Relaxed surfaces of Sc31N32 (Pm-3m)

Miller indices refer to the conventional cell with roughly a = 9.0 Å. A slab's termination, or an adsorbate's site, needn't be the most stable one. Unless it was free, the lattice is the bulk crystal's, which may come from another functional.

A (100) slab (64 N and 62 Sc atoms, net moment 1.7 μB), relaxed in r2SCAN with the first 63 atoms held:
126
Lattice="8.9929 0 0 0 8.9929 0 0 0 30.6727" pbc="T T F"
Sc 0 0 11.946
N 2.259 0 11.946
Sc 4.496 0 11.946
N 6.734 0 11.946
Sc 2.24 2.24 11.946
Sc 6.753 2.24 11.946
N 0 2.259 11.946
N 4.496 2.251 11.946
Sc 0 4.496 11.946
N 2.251 4.496 11.946
Sc 4.496 4.496 11.946
N 6.742 4.496 11.946
N 0 6.734 11.946
N 4.496 6.742 11.946
Sc 2.24 6.753 11.946
Sc 6.753 6.753 11.946
N 0 0 14.067
Sc 2.213 0 14.23
N 4.496 0 14.184
Sc 6.78 0 14.23
Sc 0 2.213 14.23
N 2.24 2.24 14.202
Sc 4.496 2.24 14.203
N 6.752 2.24 14.202
N 0 4.496 14.184
Sc 2.24 4.496 14.203
N 4.496 4.496 14.192
Sc 6.753 4.496 14.203
Sc 0 6.78 14.23
N 2.24 6.752 14.202
Sc 4.496 6.753 14.203
N 6.752 6.752 14.202
N 2.376 0 16.443
Sc 4.496 0 16.443
N 6.617 0 16.443
Sc 2.213 2.213 16.443
Sc 6.78 2.213 16.443
N 4.496 2.259 16.443
N 0 2.376 16.443
Sc 0 4.496 16.443
N 2.259 4.496 16.443
Sc 4.496 4.496 16.443
N 6.734 4.496 16.443
N 0 6.617 16.443
N 4.496 6.734 16.443
Sc 2.213 6.78 16.443
Sc 6.78 6.78 16.443
Sc 2.213 0 18.656
N 4.496 0 18.702
Sc 6.78 0 18.656
Sc 0 2.213 18.656
N 2.24 2.24 18.683
Sc 4.496 2.24 18.683
N 6.752 2.24 18.683
N 0 4.496 18.702
Sc 2.24 4.496 18.683
N 4.496 4.496 18.693
Sc 6.753 4.496 18.683
Sc 0 6.78 18.656
N 2.24 6.752 18.683
Sc 4.496 6.753 18.683
N 6.752 6.752 18.683
N 0 0 18.819
N 2.42 0 7.508
Sc 4.496 0 7.499
N 6.572 0 7.508
Sc 2.197 2.197 7.48
Sc 6.795 2.197 7.48
N 4.496 2.265 7.49
N 0 2.42 7.508
Sc 0 4.496 7.499
N 2.265 4.496 7.49
Sc 4.496 4.496 7.494
N 6.727 4.496 7.49
N 0 6.572 7.508
N 4.496 6.727 7.49
Sc 2.197 6.795 7.48
Sc 6.795 6.795 7.48
Sc 2.21 0 9.674
N 4.496 0 9.698
Sc 6.783 0 9.674
Sc 0 2.21 9.674
N 2.238 2.238 9.664
Sc 4.496 2.239 9.687
N 6.755 2.238 9.664
N 0 4.496 9.698
Sc 2.239 4.496 9.687
N 4.496 4.496 9.677
Sc 6.754 4.496 9.687
Sc 0 6.783 9.674
N 2.238 6.755 9.664
Sc 4.496 6.754 9.687
N 6.755 6.755 9.664
N 0 0 9.839
Sc 0 0 20.942
Sc 4.496 0 20.922
Sc 2.242 2.242 20.932
Sc 6.751 2.242 20.932
Sc 0 4.496 20.922
Sc 4.496 4.496 20.928
Sc 2.242 6.751 20.932
Sc 6.751 6.751 20.932
N 2.256 0 20.975
N 6.737 0 20.975
N 4.496 2.249 20.953
N 0 2.256 20.975
N 2.249 4.496 20.953
N 6.744 4.496 20.953
N 0 6.737 20.975
N 4.496 6.744 20.953
Sc 2.252 0 23.134
Sc 6.741 0 23.134
Sc 4.496 2.248 23.126
Sc 0 2.252 23.134
N 2.252 2.252 23.141
N 6.741 2.252 23.141
Sc 2.248 4.496 23.126
N 4.496 4.496 23.138
Sc 6.745 4.496 23.126
Sc 0 6.741 23.134
N 2.252 6.741 23.141
Sc 4.496 6.745 23.126
N 6.741 6.741 23.141
N 0 0 23.175
N 4.496 0 23.153
N 0 4.496 23.153

A (100) slab (64 N and 62 Sc atoms, net moment 3 μB), relaxed in r2SCAN with the first 63 atoms held:
126
Lattice="8.9929 0 0 0 8.9929 0 0 0 30.765" pbc="T T F"
N 2.376 0 11.946
Sc 4.496 0 11.946
N 6.617 0 11.946
Sc 2.213 2.213 11.946
Sc 6.78 2.213 11.946
N 4.496 2.259 11.946
N 0 2.376 11.946
Sc 0 4.496 11.946
N 2.259 4.496 11.946
Sc 4.496 4.496 11.946
N 6.734 4.496 11.946
N 0 6.617 11.946
N 4.496 6.734 11.946
Sc 2.213 6.78 11.946
Sc 6.78 6.78 11.946
Sc 2.213 0 14.16
N 4.496 0 14.205
Sc 6.78 0 14.16
Sc 0 2.213 14.16
N 2.24 2.24 14.187
Sc 4.496 2.24 14.187
N 6.752 2.24 14.187
N 0 4.496 14.205
Sc 2.24 4.496 14.187
N 4.496 4.496 14.197
Sc 6.753 4.496 14.187
Sc 0 6.78 14.16
N 2.24 6.752 14.187
Sc 4.496 6.753 14.187
N 6.752 6.752 14.187
N 0 0 14.322
Sc 0 0 16.443
N 2.259 0 16.443
Sc 4.496 0 16.443
N 6.734 0 16.443
Sc 2.24 2.24 16.443
Sc 6.753 2.24 16.443
N 0 2.259 16.443
N 4.496 2.251 16.443
Sc 0 4.496 16.443
N 2.251 4.496 16.443
Sc 4.496 4.496 16.443
N 6.742 4.496 16.443
N 0 6.734 16.443
N 4.496 6.742 16.443
Sc 2.24 6.753 16.443
Sc 6.753 6.753 16.443
N 0 0 18.564
Sc 2.213 0 18.726
N 4.496 0 18.681
Sc 6.78 0 18.726
Sc 0 2.213 18.726
N 2.24 2.24 18.699
Sc 4.496 2.24 18.699
N 6.752 2.24 18.699
N 0 4.496 18.681
Sc 2.24 4.496 18.699
N 4.496 4.496 18.689
Sc 6.753 4.496 18.699
Sc 0 6.78 18.726
N 2.24 6.752 18.699
Sc 4.496 6.753 18.699
N 6.752 6.752 18.699
Sc 0 0 7.446
N 2.264 0 7.469
Sc 4.496 0 7.522
N 6.729 0 7.469
Sc 2.245 2.245 7.51
Sc 6.748 2.245 7.51
N 0 2.264 7.469
N 4.496 2.254 7.509
Sc 0 4.496 7.522
N 2.254 4.496 7.509
Sc 4.496 4.496 7.525
N 6.738 4.496 7.509
N 0 6.729 7.469
Sc 2.245 6.748 7.51
N 4.496 6.738 7.509
Sc 6.748 6.748 7.51
N 0 0 9.505
Sc 2.192 0 9.731
N 4.496 0 9.668
Sc 6.801 0 9.731
Sc 0 2.192 9.731
N 2.236 2.236 9.687
Sc 4.496 2.235 9.714
N 6.756 2.236 9.687
N 0 4.496 9.668
Sc 2.235 4.496 9.714
N 4.496 4.496 9.687
Sc 6.758 4.496 9.714
Sc 0 6.801 9.731
N 2.236 6.756 9.687
Sc 4.496 6.758 9.714
N 6.756 6.756 9.687
Sc 4.496 0 20.927
Sc 2.207 2.207 20.937
Sc 6.786 2.207 20.937
Sc 0 4.496 20.927
Sc 4.496 4.496 20.93
Sc 2.207 6.786 20.937
Sc 6.786 6.786 20.937
N 2.363 0 20.97
N 6.63 0 20.97
N 4.496 2.257 20.952
N 0 2.363 20.97
N 2.257 4.496 20.952
N 6.735 4.496 20.952
N 0 6.63 20.97
N 4.496 6.735 20.952
Sc 2.256 0 23.095
Sc 6.737 0 23.095
N 2.245 2.245 23.123
Sc 4.496 2.248 23.115
N 6.748 2.245 23.123
Sc 0 2.256 23.095
Sc 2.248 4.496 23.115
N 4.496 4.496 23.139
Sc 6.745 4.496 23.115
Sc 0 6.737 23.095
N 2.245 6.748 23.123
Sc 4.496 6.745 23.115
N 6.748 6.748 23.123
N 4.496 0 23.161
N 0 4.496 23.161
N 0 0 23.415
